Relaxed crystal structures

ScTi3Sb4 (R-3m), relaxed in r2SCAN+rVV10:
{"group": "R-3m", "cell": {"a": 4.024, "c": 38.708}, "sites": [["Sc", "3a", 0, 0, 0], ["Ti", "3b", 0, 0, 0.5], ["Ti", "6c", 0, 0, 0.0872], ["Sb", "6c", 0, 0, 0.2069], ["Sb", "6c", 0, 0, 0.379]]}

ScTi3Sb4 (P-3m1), relaxed in r2SCAN+rVV10:
{"group": "P-3m1", "cell": {"a": 4.06, "c": 12.722}, "sites": [["Sc", "1a", 0, 0, 0], ["Ti", "1b", 0, 0, 0.5], ["Ti", "2c", 0, 0, 0.2596], ["Sb", "2d", "1/3", "2/3", 0.1374], ["Sb", "2d", "2/3", "1/3", 0.3804]]}

ScTi3Sb4 (P63/mmc), relaxed in r2SCAN+rVV10:
{"group": "P6_3/mmc", "cell": {"a": 8.113, "c": 6.369}, "sites": [["Sc", "2a", 0, 0, 0], ["Ti", "6g", 0.5, 0, 0], ["Sb", "6h", 0.1721, 0.3442, 0.25], ["Sb", "2d", "2/3", "1/3", 0.25]]}

ScTi3Sb4 (C2/m), relaxed in r2SCAN+rVV10:
{"group": "C2/m", "cell": {"a": 14.539, "b": 4.059, "c": 7.028, "beta": 118.89}, "sites": [["Sc", "2a", 0, 0, 0], ["Ti", "2d", 0, 0.5, 0.5], ["Ti", "4i", 0.2525, 0, 0.2484], ["Sb", "4i", 0.126, 0, 0.7876], ["Sb", "4i", 0.3692, 0, 0.6977]]}

ScTi3Sb4 (Fmmm), relaxed in r2SCAN+rVV10:
{"group": "Fmmm", "cell": {"a": 5.652, "b": 10.007, "c": 23.534}, "sites": [["Sc", "8i", 0, 0, 0.6969], ["Ti", "8i", 0, 0, 0.0936], ["Ti", "16j", 0.25, 0.25, 0.0984], ["Sb", "8i", 0, 0, 0.572], ["Sb", "8h", 0, 0.1717, 0], ["Sb", "16m", 0, 0.1548, 0.193]]}

ScTi3Sb4 (R-3m), relaxed in r2SCAN+rVV10:
{"group": "R-3m", "cell": {"a": 4.037, "c": 38.236}, "sites": [["Sc", "3a", 0, 0, 0], ["Ti", "3b", 0, 0, 0.5], ["Ti", "6c", 0, 0, 0.419], ["Sb", "6c", 0, 0, 0.288], ["Sb", "6c", 0, 0, 0.1266]]}

ScTi3Sb4 (P-3m1), relaxed in r2SCAN+rVV10:
{"group": "P-3m1", "cell": {"a": 4.067, "c": 88.475}, "sites": [["Sc", "1a", 0, 0, 0], ["Sc", "2d", "2/3", "1/3", 0.0388], ["Sc", "2d", "1/3", "2/3", 0.0776], ["Sc", "2c", 0, 0, 0.1161], ["Ti", "2c", 0, 0, 0.1539], ["Ti", "2c", 0, 0, 0.1882], ["Ti", "2c", 0, 0, 0.2231], ["Ti", "2c", 0, 0, 0.2576], ["Ti", "2c", 0, 0, 0.2923], ["Ti", "2c", 0, 0, 0.3268], ["Ti", "2c", 0, 0, 0.3615], ["Ti", "2c", 0, 0, 0.3961], ["Ti", "2c", 0, 0, 0.4308], ["Ti", "2c", 0, 0, 0.4654], ["Ti", "1b", 0, 0, 0.5], ["Sb", "2d", "1/3", "2/3", 0.0194], ["Sb", "2c", 0, 0, 0.0583], ["Sb", "2d", "2/3", "1/3", 0.0972], ["Sb", "2d", "1/3", "2/3", 0.1364], ["Sb", "2d", "2/3", "1/3", 0.1712], ["Sb", "2d", "1/3", "2/3", 0.2057], ["Sb", "2d", "2/3", "1/3", 0.2403], ["Sb", "2d", "1/3", "2/3", 0.2749], ["Sb", "2d", "2/3", "1/3", 0.3096], ["Sb", "2d", "1/3", "2/3", 0.3442], ["Sb", "2d", "2/3", "1/3", 0.3788], ["Sb", "2d", "1/3", "2/3", 0.4134], ["Sb", "2d", "2/3", "1/3", 0.4481], ["Sb", "2d", "1/3", "2/3", 0.4827]]}

ScTi3Sb4 (R-3m), relaxed in r2SCAN+rVV10:
{"group": "R-3m", "cell": {"a": 5.688, "c": 36.726}, "sites": [["Sc", "6c", 0, 0, 0.124], ["Ti", "18h", 0.5023, 0.4977, 0.0624], ["Sb", "6c", 0, 0, 0.0451], ["Sb", "6c", 0, 0, 0.3335], ["Sb", "6c", 0, 0, 0.2065], ["Sb", "6c", 0, 0, 0.4561]]}

ScTi3Sb4 (R3), relaxed in r2SCAN+rVV10:
{"group": "R3", "cell": {"a": 7.65, "c": 9.595}, "sites": [["Sc", "3a", 0, 0, 0.14], ["Ti", "9b", 0.3537, 0.4317, 0.2792], ["Sb", "3a", 0, 0, 0.8347], ["Sb", "9b", 0.9565, 0.2288, 0.3815]]}

YTi3Sb4 (Fmmm), relaxed in r2SCAN+rVV10:
{"group": "Fmmm", "cell": {"a": 5.728, "b": 10.049, "c": 23.953}, "sites": [["Y", "8i", 0, 0, 0.6957], ["Ti", "8i", 0, 0, 0.0921], ["Ti", "16j", 0.25, 0.25, 0.0959], ["Sb", "8i", 0, 0, 0.5679], ["Sb", "8h", 0, 0.1708, 0], ["Sb", "16m", 0, 0.1577, 0.1892]]}

ScTi3Sb4 (R-3m), relaxed in r2SCAN+rVV10:
{"group": "R-3m", "cell": {"a": 4.065, "c": 113.935}, "sites": [["Sc", "3a", 0, 0, 0], ["Sc", "6c", 0, 0, 0.3631], ["Ti", "3b", 0, 0, 0.5], ["Ti", "6c", 0, 0, 0.3925], ["Ti", "6c", 0, 0, 0.4191], ["Ti", "6c", 0, 0, 0.4462], ["Ti", "6c", 0, 0, 0.4731], ["Sb", "6c", 0, 0, 0.0455], ["Sb", "6c", 0, 0, 0.0994], ["Sb", "6c", 0, 0, 0.1532], ["Sb", "6c", 0, 0, 0.207], ["Sb", "6c", 0, 0, 0.2608], ["Sb", "6c", 0, 0, 0.3182]]}

ScSb (P63/mmc), relaxed in r2SCAN+rVV10:
{"group": "P6_3/mmc", "cell": {"a": 4.135, "c": 6.937}, "sites": [["Sc", "2a", 0, 0, 0], ["Sb", "2c", "1/3", "2/3", 0.25]]}
